Relaxed structures: Fm-3m NaCl(100) on P4/nmm LaOCl(001)

1 cell of NaCl(100) on 1 of LaOCl(001), with [01-1] along [100]; the film is strained by +4.4% and +4.4% in the plane and −1.6% along its normal. The learned potential PET-MAD placed the film on the substrate, for up to three pairs of terminations. DFT then relaxed up to 6 Å on each side of the interface, with the rest of the substrate held and the rest of the film rigid, and the same atoms of each slab alone.

The interface (13 Cl, 6 La, 7 Na and 6 O atoms), relaxed in r2SCAN+rVV10:
32
Lattice="4.0991 0 0 0 4.0991 0 0 0 51.2" pbc="T T F"
Cl 2.048 0.003 6.657
La 0.003 2.049 8.071
O 0.005 0.001 9.285
O 2.054 2.05 9.282
La 2.052 0.002 10.493
Cl 0 2.05 11.846
Cl 2.05 0 13.648
La 0 2.05 14.979
O 0 0 16.191
O 2.05 2.05 16.191
La 2.05 0 17.404
Cl 0 2.05 18.735
Cl 2.05 0 20.537
La 0 2.05 21.865
O 0 0 23.079
O 2.05 2.05 23.079
La 2.05 0 24.296
Cl 0 2.051 25.576
Cl 2.05 0.004 28.02
Na 4.098 2.054 28.198
Na 2.05 0.006 30.817
Cl 0 2.056 30.876
Cl 2.05 0.007 33.596
Na 0.001 2.057 33.596
Na 2.05 0.007 36.326
Cl 0.001 2.057 36.326
Cl 2.05 0.007 39.057
Na 0.001 2.057 39.057
Na 2.062 0.012 41.812
Cl 4.098 2.054 41.781
Na 0.004 2.055 44.476
Cl 2.051 0.003 44.576

The strained slab of Fm-3m NaCl(100) alone (7 Cl and 7 Na atoms), relaxed in r2SCAN+rVV10:
14
Lattice="4.0991 0 0 0 4.0991 0 0 0 30.24" pbc="T T F"
Cl 2.052 0.015 6.87
Na 0.003 2.065 6.97
Na 2.051 0.015 9.637
Cl 0.001 2.066 9.667
Cl 2.051 0.018 12.39
Na 0.001 2.068 12.39
Na 2.051 0.018 15.121
Cl 0.001 2.068 15.121
Cl 2.051 0.018 17.851
Na 0.001 2.068 17.851
Na 2.063 0.023 20.606
Cl 4.098 2.065 20.575
Na 0.004 2.066 23.27
Cl 2.052 0.014 23.37
